Relaxed structures from a DFT study of Tl on In's site at the coherent twin boundary on (111) in InAs (F-43m)

They can include metastable forms and reference structures, such as a clean host or a free molecule. Learned potentials proposed many of the starting structures, and made any amorphous part.

A guest at one site (As120In119Tl), relaxed in r2SCAN:
240
Lattice="12.9594 -7.4821 0 0 14.9643 0 0 0 35.287" pbc="T T T"
As 6.478 -3.74 2.635
As 10.794 -3.738 2.628
As 0 0 2.634
As 4.32 0 2.634
As 8.639 0.001 2.635
As 2.16 3.741 2.634
As 6.487 3.745 2.628
As 10.802 3.742 2.635
As 0 7.48 2.635
As 4.321 7.48 2.635
As 8.642 7.483 2.635
As 2.16 11.216 2.627
In 8.639 -4.986 3.515
In 12.954 -4.985 3.506
In 6.48 -1.247 3.517
In 10.798 -1.246 3.515
In 4.326 2.498 3.504
In 8.642 2.495 3.515
In 2.161 6.234 3.517
In 6.482 6.236 3.515
In 10.801 6.236 3.518
In 0.001 9.974 3.515
In 4.32 9.974 3.515
In 2.161 13.71 3.504
As 12.92 -4.964 6.145
As 4.362 2.518 6.143
As 2.16 13.67 6.143
As 8.632 -4.984 6.159
As 6.479 -1.246 6.162
As 10.793 -1.242 6.159
As 8.648 2.498 6.16
As 2.161 6.233 6.162
As 6.487 6.24 6.159
As 10.802 6.237 6.163
As 0 9.968 6.159
As 4.321 9.968 6.16
In 8.638 -2.492 7.049
In 12.953 -2.483 7.049
In 6.493 1.248 7.049
In 10.801 1.248 7.049
In 4.328 4.999 7.049
In 8.643 4.99 7.049
In 12.955 4.977 7.05
In 2.161 8.727 7.049
In 6.481 8.73 7.049
In 10.788 8.731 7.049
In 4.326 12.46 7.048
Tl 2.162 1.247 7.05
As 10.799 -6.235 9.703
As 4.32 -2.494 9.703
As 8.639 -2.494 9.703
As 6.481 1.247 9.703
As 10.8 1.247 9.703
As 0 4.989 9.703
As 4.32 4.989 9.703
As 8.64 4.989 9.703
As 2.16 8.729 9.703
As 6.48 8.73 9.703
As 0 12.47 9.704
As 2.16 1.248 9.755
In 8.639 -4.988 10.584
In 12.951 -4.983 10.595
In 6.479 -1.247 10.584
In 10.799 -1.247 10.584
In 4.328 2.499 10.595
In 8.64 2.494 10.584
In 2.159 6.235 10.584
In 6.48 6.236 10.584
In 10.799 6.236 10.585
In 0 9.976 10.584
In 4.319 9.976 10.584
In 2.16 13.708 10.594
As 8.639 -4.987 13.229
As 12.956 -4.985 13.238
As 6.48 -1.246 13.229
As 10.799 -1.246 13.229
As 4.324 2.497 13.238
As 8.64 2.495 13.229
As 2.16 6.235 13.229
As 6.481 6.236 13.229
As 10.8 6.236 13.229
As 0.001 9.976 13.229
As 4.32 9.976 13.229
As 2.16 13.713 13.238
In 6.479 -3.741 14.109
In 10.796 -3.739 14.115
In 0 0 14.112
In 4.32 0 14.112
In 8.639 0.001 14.109
In 2.16 3.742 14.112
In 6.483 3.743 14.115
In 10.8 3.741 14.109
In -0.001 7.482 14.109
In 4.32 7.482 14.109
In 8.64 7.483 14.11
In 2.16 11.219 14.115
As 6.479 -3.741 16.755
As 10.798 -3.74 16.759
As 0 0 16.757
As 4.32 0 16.757
As 8.639 0.001 16.755
As 2.16 3.742 16.757
As 6.482 3.742 16.759
As 10.8 3.741 16.755
As 0 7.482 16.755
As 4.32 7.482 16.755
As 8.64 7.483 16.755
As 2.16 11.221 16.759
In 10.799 -6.235 17.637
In 4.32 -2.494 17.637
In 8.638 -2.493 17.637
In 2.16 1.247 17.637
In 6.48 1.247 17.637
In 10.799 1.247 17.635
In -0.001 4.988 17.637
In 4.32 4.988 17.637
In 8.641 4.989 17.638
In 2.16 8.727 17.637
In 6.479 8.729 17.636
In 0 12.47 17.637
As 10.799 -6.235 20.282
As 4.32 -2.494 20.282
As 8.639 -2.494 20.282
As 2.16 1.247 20.282
As 6.48 1.247 20.282
As 10.799 1.247 20.281
As 0 4.988 20.282
As 4.32 4.988 20.282
As 8.64 4.988 20.282
As 2.16 8.728 20.282
As 6.48 8.729 20.281
As 0 12.47 20.282
In 8.639 -4.988 21.162
In 2.159 -1.248 21.162
In 6.479 -1.247 21.163
In 10.799 -1.247 21.162
In -0.001 2.494 21.162
In 4.32 2.494 21.162
In 8.639 2.494 21.162
In 2.159 6.234 21.163
In 6.48 6.235 21.162
In 10.8 6.235 21.163
In -0.001 9.975 21.162
In 4.319 9.976 21.162
As 8.639 -4.988 23.806
As 2.16 -1.248 23.806
As 6.479 -1.247 23.806
As 10.799 -1.247 23.806
As 0 2.494 23.806
As 4.32 2.494 23.806
As 8.639 2.494 23.806
As 2.16 6.234 23.806
As 6.48 6.235 23.806
As 10.799 6.235 23.807
As 0 9.976 23.806
As 4.319 9.976 23.805
In 6.479 -3.742 24.692
In 10.799 -3.742 24.692
In 0 0 24.692
In 4.319 0 24.692
In 8.639 0 24.692
In 2.159 3.74 24.692
In 6.479 3.741 24.692
In 10.799 3.74 24.692
In -0.001 7.481 24.692
In 4.319 7.481 24.692
In 8.639 7.482 24.692
In 2.159 11.222 24.692
As 6.48 -3.742 27.345
As 10.8 -3.741 27.346
As 0.001 0 27.345
As 4.32 0 27.345
As 8.64 0 27.345
As 2.16 3.74 27.345
As 6.48 3.741 27.346
As 10.8 3.741 27.345
As 0 7.482 27.345
As 4.32 7.482 27.345
As 8.64 7.482 27.345
As 2.16 11.223 27.346
In 8.64 -4.988 28.226
In 2.161 -1.247 28.225
In 6.48 -1.247 28.224
In 10.8 -1.247 28.226
In 0.001 2.494 28.226
In 4.32 2.494 28.225
In 8.64 2.494 28.226
In 2.16 6.235 28.224
In 6.48 6.235 28.226
In 10.8 6.235 28.224
In 0.001 9.976 28.226
In 4.321 9.976 28.225
As 8.64 -4.989 30.87
As 2.16 -1.247 30.87
As 6.479 -1.247 30.868
As 10.8 -1.247 30.87
As 0 2.494 30.87
As 4.32 2.493 30.869
As 8.64 2.494 30.87
As 2.16 6.234 30.868
As 6.48 6.235 30.87
As 10.8 6.235 30.868
As 0 9.976 30.87
As 4.32 9.975 30.87
In 10.8 -6.236 31.75
In 4.32 -2.494 31.749
In 8.639 -2.494 31.748
In 6.48 1.247 31.749
In 0.001 4.988 31.749
In 4.32 4.988 31.749
In 8.641 4.988 31.748
In 2.16 8.727 31.748
In 0.001 12.47 31.749
In 2.16 1.247 31.75
In 10.8 1.247 31.751
In 6.48 8.729 31.751
As 10.8 -6.235 34.394
As 4.32 -2.494 34.394
As 8.637 -2.493 34.393
As 2.16 1.247 34.395
As 6.48 1.247 34.394
As 10.8 1.247 34.396
As 0 4.987 34.394
As 4.32 4.987 34.394
As 8.643 4.99 34.393
As 2.16 8.725 34.393
As 6.48 8.729 34.396
As 0.001 12.47 34.394
In 6.479 -3.741 35.276
In 10.797 -3.739 35.271
In 0.001 0 35.276
In 4.321 0 35.276
In 8.64 0.001 35.276
In 2.161 3.741 35.276
In 6.484 3.743 35.271
In 10.801 3.741 35.276
In 0 7.481 35.277
In 4.321 7.481 35.276
In 8.641 7.483 35.277
In 2.161 11.219 35.271

A guest at one site (As120In119Tl), relaxed in r2SCAN:
240
Lattice="12.9594 -7.4821 0 0 14.9643 0 0 0 35.287" pbc="T T T"
As 10.798 -3.74 2.632
As 0 0 2.634
As 4.32 0.001 2.636
As 8.639 0 2.634
As 12.958 0.001 2.632
As 2.161 3.741 2.636
As 6.479 3.741 2.636
As 10.801 3.742 2.633
As 4.32 7.482 2.634
As 8.641 7.483 2.633
As 2.16 11.222 2.633
As 6.479 11.222 2.633
In 8.64 -4.988 3.514
In 12.958 -4.986 3.512
In 6.48 -1.249 3.512
In 10.799 -1.246 3.515
In 4.32 2.494 3.521
In 8.642 2.496 3.512
In 2.158 6.237 3.512
In 6.482 6.237 3.512
In 10.8 6.236 3.515
In 0 9.977 3.514
In 4.32 9.976 3.515
In 2.16 13.715 3.512
As 8.64 -4.988 6.158
As 12.956 -4.986 6.155
As 6.48 -1.251 6.155
As 10.8 -1.247 6.159
As 4.32 2.495 6.167
As 8.644 2.496 6.155
As 2.157 6.238 6.155
As 6.484 6.238 6.155
As 10.8 6.236 6.16
As 0 9.976 6.158
As 4.32 9.976 6.16
As 2.16 13.713 6.155
In 10.799 -6.234 7.046
In 4.32 -2.494 7.046
In 8.641 -2.494 7.046
In 2.154 1.244 7.036
In 6.486 1.244 7.036
In 10.801 1.248 7.046
In 0 4.989 7.046
In 4.32 4.996 7.036
In 8.641 4.989 7.046
In 2.16 8.731 7.046
In 6.481 8.731 7.046
In 0 12.47 7.046
As 4.32 -2.493 9.701
As 8.645 -2.499 9.7
As 2.12 1.224 9.686
As 6.52 1.224 9.686
As 10.807 1.244 9.7
As 0.001 4.988 9.701
As 4.32 5.033 9.686
As 8.639 4.988 9.701
As 12.954 4.983 9.7
As 2.159 8.736 9.7
As 6.481 8.737 9.7
As 10.793 8.726 9.7
In 8.639 -4.988 10.584
In 12.947 -4.987 10.584
In 6.484 -1.258 10.584
In 10.801 -1.248 10.582
Tl 4.32 2.493 10.59
In 8.652 2.495 10.584
In 2.154 6.245 10.584
In 6.486 6.245 10.584
In 10.798 6.234 10.582
In 0 9.976 10.584
In 4.319 9.978 10.582
In 2.154 13.706 10.584
As 8.64 -4.988 13.229
As 2.16 -1.248 13.229
As 6.48 -1.248 13.228
As 10.8 -1.247 13.227
As -0.001 2.494 13.228
As 8.641 2.494 13.228
As 2.159 6.236 13.228
As 6.481 6.236 13.228
As 10.8 6.235 13.227
As 0 9.976 13.229
As 4.32 9.976 13.227
As 4.321 2.494 13.283
In 6.479 -3.742 14.11
In 10.799 -3.741 14.11
In 0 0 14.109
In 4.32 -0.01 14.121
In 8.64 0 14.109
In 2.151 3.746 14.121
In 6.489 3.746 14.121
In 10.8 3.741 14.11
In -0.001 7.482 14.11
In 4.32 7.482 14.109
In 8.64 7.482 14.11
In 2.16 11.222 14.11
As 6.479 -3.742 16.755
As 10.799 -3.74 16.755
As 0.001 0 16.754
As 4.32 -0.005 16.765
As 8.64 0 16.754
As 2.156 3.743 16.765
As 6.484 3.743 16.765
As 10.801 3.742 16.755
As -0.001 7.482 16.755
As 4.32 7.482 16.754
As 8.641 7.482 16.755
As 2.161 11.222 16.756
In 10.8 -6.235 17.636
In 8.639 -2.494 17.636
In 12.955 -2.492 17.642
In 2.159 1.246 17.639
In 6.48 1.246 17.638
In 10.799 1.247 17.636
In 4.32 4.988 17.638
In 8.644 4.99 17.642
In 2.159 8.728 17.636
In 6.48 8.728 17.636
In 0.001 12.47 17.636
In 4.32 12.465 17.642
As 10.8 -6.235 20.281
As 8.639 -2.494 20.281
As 12.958 -2.493 20.286
As 2.16 1.246 20.284
As 6.48 1.246 20.284
As 10.799 1.247 20.281
As 4.32 4.988 20.283
As 8.642 4.989 20.286
As 2.16 8.728 20.281
As 6.48 8.728 20.281
As 0 12.47 20.281
As 4.32 12.468 20.286
In 8.639 -4.989 21.162
In 2.159 -1.248 21.164
In 6.479 -1.248 21.163
In 10.797 -1.246 21.164
In -0.001 2.494 21.163
In 4.32 2.493 21.163
In 8.64 2.494 21.163
In 2.159 6.235 21.163
In 6.48 6.235 21.163
In 10.801 6.236 21.164
In 0 9.976 21.162
In 4.319 9.973 21.164
As 8.639 -4.989 23.806
As 2.16 -1.248 23.807
As 6.48 -1.248 23.807
As 10.798 -1.247 23.807
As 0 2.494 23.807
As 4.32 2.494 23.807
As 8.64 2.494 23.807
As 2.16 6.235 23.807
As 6.479 6.235 23.807
As 10.8 6.235 23.808
As 0 9.976 23.806
As 4.319 9.975 23.808
In 6.479 -3.742 24.693
In 10.799 -3.742 24.692
In 0 0 24.694
In 4.319 -0.001 24.693
In 8.639 0 24.694
In 2.159 3.74 24.693
In 6.479 3.74 24.693
In 10.799 3.74 24.693
In -0.001 7.482 24.692
In 4.319 7.481 24.694
In 8.639 7.482 24.693
In 2.159 11.222 24.693
As 6.48 -3.741 27.346
As 10.799 -3.741 27.346
As 0 0 27.347
As 4.32 0 27.346
As 8.639 0 27.347
As 2.16 3.741 27.346
As 6.479 3.741 27.346
As 10.799 3.741 27.346
As 0 7.482 27.346
As 4.32 7.482 27.347
As 8.639 7.482 27.346
As 2.16 11.223 27.346
In 8.64 -4.988 28.226
In 2.16 -1.247 28.226
In 6.48 -1.247 28.226
In 10.8 -1.247 28.226
In 0 2.494 28.226
In 4.32 2.494 28.227
In 8.64 2.494 28.226
In 2.16 6.235 28.226
In 6.48 6.235 28.226
In 10.8 6.235 28.226
In 0 9.976 28.226
In 4.32 9.977 28.226
As 8.639 -4.988 30.87
As 2.16 -1.247 30.87
As 6.479 -1.247 30.87
As 10.8 -1.247 30.87
As 0 2.494 30.87
As 4.319 2.494 30.871
As 8.639 2.494 30.87
As 2.16 6.235 30.87
As 6.479 6.235 30.87
As 10.799 6.235 30.87
As 0 9.976 30.87
As 4.319 9.977 30.87
In 10.8 -6.235 31.75
In 8.64 -2.494 31.75
In 10.799 1.247 31.75
In 2.16 8.729 31.75
In 6.48 8.729 31.75
In 0 12.47 31.75
In 4.32 -2.494 31.751
In 2.16 1.247 31.751
In 6.48 1.247 31.751
In 0 4.988 31.751
In 4.32 4.988 31.751
In 8.639 4.988 31.751
As 10.8 -6.235 34.395
As 4.32 -2.493 34.396
As 8.639 -2.494 34.395
As 2.16 1.247 34.396
As 6.479 1.247 34.396
As 10.799 1.247 34.395
As 0 4.988 34.396
As 4.32 4.988 34.396
As 8.639 4.988 34.396
As 2.16 8.729 34.395
As 6.48 8.729 34.395
As 0 12.471 34.395
In 6.48 -3.741 35.275
In 10.799 -3.74 35.275
In 0 0 35.276
In 4.32 0.001 35.278
In 8.64 0 35.276
In 2.161 3.741 35.277
In 6.479 3.741 35.278
In 10.8 3.742 35.275
In -0.001 7.483 35.275
In 4.32 7.483 35.276
In 8.64 7.483 35.275
In 2.16 11.223 35.275

A guest at one site (As120In119Tl), relaxed in r2SCAN:
240
Lattice="12.9594 -7.4821 0 0 14.9643 0 0 0 35.287" pbc="T T T"
As 10.793 -3.738 2.634
As 0.001 0.001 2.636
As 4.32 -0.047 2.619
As 8.639 0.001 2.636
As 12.954 0.005 2.634
As 10.807 3.745 2.634
As 2.119 3.765 2.618
As 6.522 3.765 2.618
As 4.32 7.482 2.636
As 8.646 7.487 2.634
As 2.16 11.215 2.634
As 6.481 11.216 2.634
In 8.64 -4.987 3.518
In 12.948 -4.988 3.518
In 6.487 -1.257 3.518
In 10.799 -1.246 3.518
Tl 4.321 2.495 3.515
In 8.653 2.494 3.518
In 2.155 6.247 3.518
In 6.486 6.247 3.518
In 10.802 6.237 3.518
In 0.001 9.977 3.518
In 4.321 9.975 3.518
In 2.154 13.707 3.518
As 8.64 -4.988 6.162
As 2.16 -1.247 6.163
As 6.481 -1.247 6.163
As 10.8 -1.247 6.163
As 0 2.494 6.163
As 4.32 2.494 6.211
As 8.641 2.494 6.163
As 2.16 6.236 6.163
As 6.481 6.236 6.163
As 10.8 6.235 6.163
As 0.001 9.976 6.162
As 4.32 9.977 6.163
In 10.8 -6.234 7.049
In 4.321 -2.493 7.05
In 8.641 -2.494 7.049
In 10.801 1.248 7.049
In 0.001 4.989 7.05
In 8.641 4.989 7.05
In 2.161 8.73 7.049
In 6.481 8.73 7.049
In 0.001 12.47 7.05
In 2.154 1.244 7.059
In 6.488 1.244 7.059
In 4.321 4.997 7.059
As 10.799 -6.235 9.704
As 4.32 -2.493 9.704
As 8.64 -2.494 9.704
As 2.157 1.245 9.712
As 6.483 1.245 9.712
As 10.8 1.247 9.704
As 0.001 4.988 9.704
As 4.32 4.992 9.712
As 8.64 4.988 9.704
As 2.16 8.73 9.704
As 6.48 8.73 9.704
As 0 12.47 9.704
In 8.639 -4.988 10.584
In 12.957 -4.988 10.588
In 6.48 -1.25 10.588
In 10.8 -1.247 10.584
In 4.32 2.494 10.584
In 8.642 2.494 10.588
In 2.158 6.237 10.588
In 6.481 6.237 10.588
In 10.799 6.235 10.584
In 0 9.976 10.584
In 4.32 9.976 10.584
In 2.159 13.715 10.588
As 8.64 -4.988 13.229
As 2.16 -1.248 13.231
As 6.48 -1.248 13.231
As 10.8 -1.247 13.228
As -0.001 2.495 13.231
As 4.32 2.494 13.229
As 8.641 2.495 13.231
As 2.159 6.236 13.231
As 6.481 6.236 13.231
As 10.8 6.235 13.228
As 0 9.976 13.229
As 4.32 9.976 13.228
In 6.48 -3.743 14.11
In 10.798 -3.741 14.11
In 0 0 14.11
In 4.32 0 14.11
In 8.64 0 14.11
In 2.16 3.741 14.11
In 6.48 3.741 14.11
In 10.801 3.742 14.11
In -0.001 7.483 14.11
In 4.32 7.482 14.11
In 8.641 7.483 14.11
In 2.16 11.222 14.11
As 6.48 -3.742 16.755
As 10.799 -3.741 16.755
As 0 0 16.755
As 4.32 0 16.755
As 8.64 0 16.755
As 2.16 3.741 16.755
As 6.48 3.741 16.755
As 10.8 3.741 16.755
As 0 7.482 16.755
As 4.32 7.482 16.755
As 8.64 7.482 16.755
As 2.16 11.222 16.755
In 10.8 -6.235 17.636
In 4.32 -2.495 17.635
In 8.639 -2.494 17.636
In 2.16 1.247 17.636
In 6.48 1.247 17.636
In 10.799 1.247 17.636
In 0 4.988 17.635
In 4.32 4.988 17.635
In 8.64 4.988 17.635
In 2.16 8.728 17.636
In 6.48 8.728 17.636
In 0 12.47 17.636
As 10.8 -6.235 20.281
As 4.32 -2.494 20.28
As 8.639 -2.494 20.281
As 2.16 1.247 20.281
As 6.48 1.247 20.281
As 10.799 1.247 20.281
As 0 4.988 20.28
As 4.32 4.988 20.28
As 8.64 4.988 20.28
As 2.16 8.729 20.281
As 6.48 8.729 20.281
As 0 12.47 20.281
In 8.639 -4.989 21.161
In 2.16 -1.248 21.161
In 6.479 -1.248 21.161
In 10.799 -1.248 21.161
In 0 2.494 21.161
In 4.319 2.494 21.161
In 8.639 2.494 21.161
In 2.159 6.234 21.161
In 6.479 6.234 21.161
In 10.799 6.235 21.161
In 0 9.976 21.161
In 4.319 9.976 21.161
As 8.639 -4.988 23.804
As 2.16 -1.248 23.804
As 6.479 -1.248 23.804
As 10.799 -1.247 23.805
As 0 2.494 23.804
As 4.32 2.494 23.805
As 8.639 2.494 23.804
As 2.159 6.234 23.804
As 6.48 6.234 23.804
As 10.799 6.235 23.805
As 0 9.976 23.804
As 4.319 9.976 23.804
In 6.479 -3.742 24.691
In 10.799 -3.742 24.69
In 0 0 24.689
In 4.319 -0.001 24.691
In 8.639 0 24.689
In 2.159 3.74 24.691
In 6.479 3.74 24.691
In 10.799 3.74 24.691
In -0.001 7.482 24.69
In 4.319 7.481 24.689
In 8.639 7.482 24.69
In 2.159 11.222 24.691
As 6.48 -3.741 27.344
As 10.799 -3.741 27.344
As 0.001 0 27.343
As 4.32 0 27.345
As 8.639 0 27.343
As 2.16 3.741 27.344
As 6.48 3.741 27.344
As 10.8 3.741 27.344
As 0 7.482 27.344
As 4.32 7.481 27.343
As 8.64 7.482 27.344
As 2.16 11.223 27.344
In 8.64 -4.988 28.225
In 2.16 -1.247 28.224
In 6.48 -1.247 28.224
In 10.799 -1.246 28.222
In 0.001 2.494 28.224
In 4.32 2.494 28.225
In 8.64 2.494 28.224
In 2.16 6.235 28.224
In 6.48 6.235 28.224
In 10.801 6.236 28.222
In 0 9.976 28.225
In 4.32 9.975 28.223
As 8.64 -4.988 30.869
As 2.16 -1.247 30.868
As 6.479 -1.247 30.868
As 10.796 -1.245 30.866
As 0 2.494 30.868
As 4.32 2.494 30.869
As 8.639 2.494 30.868
As 2.16 6.235 30.868
As 6.48 6.235 30.868
As 10.803 6.237 30.866
As 0 9.976 30.869
As 4.32 9.973 30.866
In 10.801 -6.234 31.749
In 8.639 -2.494 31.75
In 12.956 -2.492 31.744
In 2.16 1.247 31.749
In 6.48 1.247 31.749
In 10.799 1.248 31.749
In 4.32 4.989 31.749
In 8.643 4.99 31.744
In 2.16 8.728 31.749
In 6.48 8.728 31.749
In 0.001 12.471 31.75
In 4.32 12.467 31.744
As 10.801 -6.234 34.395
As 8.638 -2.493 34.395
As 12.953 -2.49 34.387
As 2.16 1.247 34.394
As 6.48 1.247 34.395
As 10.798 1.248 34.395
As 4.32 4.988 34.395
As 8.646 4.992 34.388
As 2.16 8.727 34.395
As 6.48 8.728 34.395
As 0.002 12.471 34.395
As 4.32 12.463 34.388
In 6.48 -3.743 35.276
In 10.798 -3.74 35.275
In 0.001 0.001 35.277
In 4.32 -0.007 35.265
In 8.64 0.001 35.277
In 2.154 3.745 35.265
In 6.487 3.745 35.265
In 10.802 3.742 35.276
In -0.001 7.483 35.276
In 4.321 7.482 35.277
In 8.642 7.483 35.276
In 2.161 11.221 35.276

A guest at one site (As120In119Tl), relaxed in r2SCAN:
240
Lattice="12.9594 -7.4821 0 0 14.9643 0 0 0 35.287" pbc="T T T"
As 6.48 -3.741 2.635
As 10.8 -3.741 2.636
As 0 0 2.636
As 4.32 0 2.636
As 8.64 0 2.633
As 2.16 3.741 2.636
As 6.48 3.741 2.635
As 10.799 3.741 2.636
As 0 7.482 2.635
As 4.32 7.482 2.633
As 8.64 7.482 2.636
As 2.16 11.223 2.636
In 8.64 -4.988 3.516
In 2.16 -1.247 3.517
In 6.481 -1.246 3.515
In 10.799 -1.246 3.515
In 0 2.494 3.517
In 4.32 2.494 3.516
In 8.64 2.493 3.515
In 2.161 6.236 3.515
In 6.479 6.236 3.515
In 10.8 6.235 3.517
In 0 9.976 3.516
In 4.32 9.976 3.515
As 8.64 -4.988 6.16
As 2.161 -1.247 6.161
As 6.482 -1.247 6.158
As 10.798 -1.246 6.158
As 0 2.495 6.161
As 4.32 2.494 6.16
As 8.639 2.492 6.158
As 2.161 6.237 6.158
As 6.478 6.236 6.158
As 10.799 6.235 6.161
As 0 9.976 6.16
As 4.321 9.974 6.158
In 10.8 -6.235 7.046
In 4.323 -2.495 7.041
In 8.641 -2.494 7.046
In 2.161 1.248 7.047
In 6.48 1.247 7.047
In 10.8 1.248 7.047
In 0.001 4.992 7.041
In 4.32 4.988 7.047
In 8.637 4.987 7.041
In 2.161 8.73 7.046
In 6.481 8.729 7.047
In 0.001 12.47 7.046
As 10.8 -6.235 9.7
As 4.326 -2.498 9.694
As 8.641 -2.495 9.701
As 2.16 1.247 9.701
As 6.478 1.246 9.701
As 10.799 1.249 9.701
As 0 4.996 9.694
As 4.318 4.987 9.701
As 8.633 4.984 9.694
As 2.16 8.731 9.701
As 6.481 8.728 9.701
As 0 12.47 9.701
In 8.64 -4.989 10.582
In 2.166 -1.251 10.57
In 6.481 -1.248 10.581
In 10.799 -1.245 10.581
In 0 2.501 10.57
In 4.319 2.493 10.582
In 8.637 2.493 10.581
In 2.159 6.237 10.581
In 6.477 6.234 10.581
In 10.793 6.231 10.571
In 0 9.977 10.582
In 4.321 9.975 10.581
As 8.641 -4.989 13.227
As 2.202 -1.271 13.21
As 6.487 -1.25 13.226
As 10.799 -1.239 13.226
As 0 2.541 13.21
As 4.319 2.494 13.227
As 8.633 2.489 13.226
As 2.161 6.243 13.226
As 6.473 6.232 13.226
As 10.759 6.212 13.21
As 0 9.977 13.227
As 4.326 9.972 13.226
In 6.481 -3.742 14.109
In 10.793 -3.731 14.109
Tl 0.001 -0.001 14.109
In 4.333 0 14.109
In 8.64 0 14.11
In 6.478 3.74 14.109
In 10.793 3.73 14.109
In 2.166 3.751 14.109
In 0 7.484 14.109
In 4.32 7.482 14.11
In 8.627 7.482 14.109
In 2.165 11.212 14.11
As 6.48 -3.741 16.755
As 10.799 -3.741 16.755
As 0 0 16.805
As 4.32 0 16.755
As 8.64 0 16.755
As 2.16 3.741 16.755
As 6.48 3.741 16.755
As 10.8 3.74 16.755
As 0 7.482 16.755
As 4.32 7.482 16.755
As 8.639 7.482 16.755
As 2.16 11.222 16.755
In 10.792 -6.231 17.647
In 4.319 -2.495 17.636
In 8.639 -2.494 17.637
In 6.48 1.247 17.637
In 10.799 1.246 17.637
In 2.167 1.251 17.647
In 0 4.988 17.636
In 4.32 4.988 17.637
In 8.639 4.988 17.636
In 2.159 8.728 17.637
In 6.479 8.729 17.637
In -0.001 12.461 17.647
As 10.795 -6.233 20.291
As 4.319 -2.494 20.282
As 8.638 -2.494 20.282
As 2.163 1.249 20.292
As 6.48 1.247 20.282
As 10.8 1.246 20.282
As 0 4.988 20.281
As 4.32 4.988 20.282
As 8.64 4.988 20.282
As 2.159 8.728 20.282
As 6.479 8.73 20.282
As 0 12.465 20.291
In 8.635 -4.987 21.168
In 2.16 -1.248 21.165
In 6.479 -1.247 21.163
In 10.799 -1.248 21.163
In -0.001 2.494 21.165
In 4.323 2.496 21.168
In 8.64 2.494 21.163
In 2.16 6.234 21.163
In 6.48 6.235 21.163
In 10.798 6.234 21.165
In -0.001 9.971 21.168
In 4.318 9.976 21.163
As 8.638 -4.988 23.811
As 2.16 -1.248 23.809
As 6.479 -1.247 23.807
As 10.799 -1.248 23.807
As 0 2.494 23.809
As 4.321 2.495 23.811
As 8.639 2.494 23.807
As 2.159 6.234 23.807
As 6.479 6.235 23.807
As 10.799 6.235 23.809
As -0.001 9.974 23.811
As 4.319 9.976 23.807
In 6.477 -3.741 24.695
In 10.798 -3.741 24.694
In -0.001 -0.001 24.694
In 4.319 -0.001 24.694
In 8.639 -0.001 24.693
In 2.159 3.741 24.694
In 6.48 3.741 24.695
In 10.799 3.74 24.694
In -0.001 7.48 24.695
In 4.319 7.481 24.693
In 8.638 7.482 24.694
In 2.159 11.222 24.694
As 6.479 -3.741 27.349
As 10.799 -3.741 27.348
As 0 0 27.348
As 4.32 0 27.348
As 8.639 0 27.347
As 2.16 3.741 27.348
As 6.48 3.741 27.349
As 10.799 3.741 27.348
As 0 7.481 27.349
As 4.32 7.482 27.347
As 8.639 7.482 27.348
As 2.16 11.223 27.348
In 8.64 -4.988 28.227
In 2.16 -1.247 28.228
In 6.48 -1.247 28.228
In 10.799 -1.247 28.228
In 0 2.494 28.228
In 4.32 2.494 28.227
In 8.64 2.494 28.228
In 2.16 6.235 28.228
In 6.48 6.236 28.228
In 10.8 6.235 28.228
In 0 9.976 28.227
In 4.32 9.976 28.228
As 8.639 -4.988 30.871
As 2.159 -1.247 30.872
As 6.479 -1.247 30.872
As 10.799 -1.247 30.872
As 0 2.494 30.872
As 4.319 2.494 30.871
As 8.639 2.494 30.872
As 2.16 6.235 30.872
As 6.479 6.235 30.872
As 10.799 6.235 30.872
As 0 9.976 30.871
As 4.319 9.976 30.872
In 10.799 -6.235 31.752
In 4.32 -2.494 31.752
In 8.64 -2.494 31.752
In 2.16 1.247 31.752
In 6.479 1.247 31.752
In 10.8 1.247 31.752
In 0 4.988 31.752
In 4.32 4.988 31.752
In 8.639 4.988 31.752
In 2.16 8.729 31.752
In 6.48 8.729 31.752
In 0 12.47 31.752
As 10.799 -6.235 34.397
As 4.32 -2.494 34.397
As 8.639 -2.495 34.397
As 2.16 1.247 34.397
As 6.479 1.247 34.397
As 10.799 1.247 34.397
As 0 4.988 34.397
As 4.319 4.988 34.397
As 8.639 4.988 34.397
As 2.159 8.729 34.397
As 6.48 8.729 34.397
As 0 12.47 34.397
In 6.48 -3.741 35.277
In 10.8 -3.741 35.278
In 0 0 35.278
In 4.32 0 35.278
In 8.64 0 35.276
In 2.16 3.741 35.278
In 6.48 3.741 35.277
In 10.8 3.741 35.278
In 0 7.482 35.277
In 4.32 7.482 35.276
In 8.64 7.482 35.278
In 2.16 11.223 35.278
